Tetragonal Pt10AlGaAs2 from first principles

This crystal was modelled from Ni5GaAs (P4/mmm; itself a constructed crystal) by replacing 50% of the Ga by Al in an ordered pattern, then replacing Ni by Pt.

The geometry is from r2SCAN (our DFT code, 500 eV cutoff) under symmetry constraints. Values from the hybrid HSE06 (our DFT code), PBEsol (our DFT code) and the machine-learned potential SevenNet-l3i5 follow a separate relaxation.

Computing times, on virtual CPUs of a shared AMD EPYC server
Method | k-points | One run
r2SCAN (our DFT code) | 7×7×7 | 1.8 min on 1 CPU
r2SCAN (VASP) | 7×7×7 | not given
PBEsol (our DFT code) | 7×7×7 | 74 s on 1 CPU
SCAN (VASP) | 7×7×7 | not given
HSEsol (our DFT code) | 7×7×7 | 48 s on 16 CPUs
HSE06 (our DFT code) | 7×7×7 | 52 s on 16 CPUs
SevenNet-l3i5 | n/a | under 1 s on 1 CPU
One run is the wall time to compute the 14-atom cell from scratch, at fixed geometry with those k-points, plus any analysis of its bands, orbitals and charges, which differs between methods.

HSE06 tends to make a metal's bands too wide and its moments too large, so a GGA is often nearer to measurement. The density of states is a broadened average over interpolated bands, and can be 20% or more from the value at the Fermi level itself.

The crystal is tetragonal, I4/mmm (No. 139), with a = 5.590 Å, c = 14.058 Å. Its sites are Pt 4c (0, 1/2, 0), 16m (0.249, 0.249, 0.1368); Al 2a (0, 0, 0); Ga 2b (0, 0, 1/2); As 4d (0, 1/2, 1/4).

At 0 K, PBEsol finds no imaginary vibration at the zone centre, though SevenNet-l3i5 finds a vibration that is very soft or unstable.

Property | Method and value
Formation energy (eV/atom) | r2SCAN gives −0.472, HSE06 gives −0.625, PBEsol gives −0.440, SevenNet-l3i5 gives −0.455
Volume per atom (Å³) | r2SCAN gives 15.69, HSE06 gives 15.53, PBEsol gives 15.47, SevenNet-l3i5 gives 16.14
Bulk modulus (GPa) | HSE06 gives 226, PBEsol gives 226, SevenNet-l3i5 gives 198
Density of states within 0.4 eV of E_F (states/eV per atom) | r2SCAN gives 0.21, HSE06 gives 0.12, PBEsol gives 0.22
Shear modulus (GPa) | HSE06 gives 78, PBEsol gives 73, SevenNet-l3i5 gives 46
Debye temperature from elasticity (K) | HSE06 gives 289, PBEsol gives 280, SevenNet-l3i5 gives 226
Highest phonon at Γ (cm⁻¹) | HSE06 gives 250, PBEsol gives 252, SevenNet-l3i5 gives 237

It has no band gap in r2SCAN, and the states at the Fermi level are mainly Pt d. It has none in HSEsol or HSE06 either.